Relaxed surfaces of Co2Mn2N (P4/mmm)

Miller indices refer to the conventional cell with roughly a = 3.9 Å, c = 3.7 Å. A slab's termination, or an adsorbate's site, needn't be the most stable one. Unless it was free, the lattice is the bulk crystal's, which may come from another functional.

A (001) slab (12 Co, 12 Mn and 6 N atoms, net moment 58 μB), relaxed in r2SCAN with the first 10 atoms held:
30
Lattice="4.0019 0 0 0 8.0038 0 0 0 23.1763" pbc="T T F"
Co 0 0 10.699
Co 2.001 2.001 10.699
Co 0 4.002 10.699
Co 2.001 6.003 10.699
Mn 2.001 0 12.478
Mn 0 2.001 12.478
N 2.001 2.001 12.478
Mn 2.001 4.002 12.478
Mn 0 6.003 12.478
N 2.001 6.003 12.478
Co 0 1.37 5.848
Co 2.001 1.329 7.126
Co 2.001 6.805 7.209
Co 0 7.94 7.536
N 2.001 2.174 8.797
N 2.001 5.797 8.779
Mn 0 2.044 8.991
Mn 0 5.953 9.064
Mn 2.001 0.007 9.288
Mn 2.001 3.994 9.321
Co 0 8.002 14.15
Co 2.001 1.987 14.246
Co 0 3.999 14.15
Co 2.001 6.008 14.247
Mn 0 1.997 15.758
Mn 2.001 3.999 15.761
Mn 0 6 15.759
Mn 2.001 8 15.763
N 2.001 1.997 16.127
N 2.001 6 16.129

A (102) slab (14 Co, 14 Mn and 7 N atoms, net moment 73 μB), relaxed in r2SCAN with the first 15 atoms held:
35
Lattice="4.0019 0 0 0 8.7592 0 0 0 24.8478" pbc="T T F"
Co 0 1.446 10.392
Mn 2.001 5.825 10.392
Mn 0 3.997 11.205
N 2.001 3.997 11.205
Co 2.001 8.377 11.205
Mn 2.001 2.169 12.017
Co 0 6.548 12.017
Mn 0 0.34 12.83
N 2.001 0.34 12.83
Co 2.001 4.72 12.83
Co 0 2.891 13.643
Mn 2.001 7.271 13.643
Co 2.001 1.063 14.456
Mn 0 5.443 14.456
N 2.001 5.443 14.456
Co 0 6.232 6.936
Mn 2.001 4.418 7.326
N 2.001 2.486 7.821
Co 2.001 6.76 7.939
Mn 0 2.654 8.19
Mn 2.001 0.872 8.901
Co 0 5.113 8.865
N 2.001 7.71 9.511
Co 2.001 3.27 9.585
Mn 0 7.677 9.56
Mn 2.001 3.473 14.979
Co 0 7.927 15.207
Mn 0 1.716 16.017
N 2.001 1.722 16.3
Co 2.001 5.86 16.275
Co 0 4.298 16.615
Mn 2.001 8.501 16.591
Co 2.001 3.353 17.305
Mn 0 6.767 17.604
N 2.001 7.048 17.74

A (101) slab (16 Co, 16 Mn and 8 N atoms, net moment 84.2 μB), relaxed in r2SCAN:
40
Lattice="5.3552 0 0 0 8.0038 0 0 0 24.917" pbc="T T F"
Mn 4.462 2.001 7.649
Co 0.588 6.003 7.796
Mn 2.504 0.004 8.343
N 2.558 2.001 8.344
Mn 2.504 3.998 8.343
N 2.391 6.003 8.309
Co 5.16 4.088 8.852
Co 5.16 7.918 8.852
Co 3.88 6.003 9.479
Mn 1.08 2.001 9.647
Co 3.692 2.001 9.961
Mn 1.304 6.003 10.045
Co 2.385 0.078 11.019
Co 2.385 3.924 11.019
N 4.938 6.003 11.076
N 5.037 2.001 11.157
Mn 5.124 4.014 11.353
Mn 5.124 7.992 11.353
Mn 3.405 6.003 12.257
Co 0.964 2.001 12.401
Co 0.774 6.003 12.516
Mn 3.689 2.001 12.66
Mn 1.97 0.012 13.564
Mn 1.97 3.99 13.564
N 2.156 2.001 13.841
N 2.057 6.003 13.76
Co 4.709 4.08 13.898
Co 4.709 7.926 13.898
Mn 0.435 2.001 14.872
Co 3.402 6.003 14.956
Mn 0.659 6.003 15.27
Co 3.214 2.001 15.438
Co 1.934 0.086 16.065
Co 1.934 3.916 16.065
N 4.702 2.001 16.608
Mn 4.59 4.006 16.574
N 4.536 6.003 16.573
Mn 4.59 8 16.574
Co 1.151 2.001 17.121
Mn 2.632 6.003 17.268
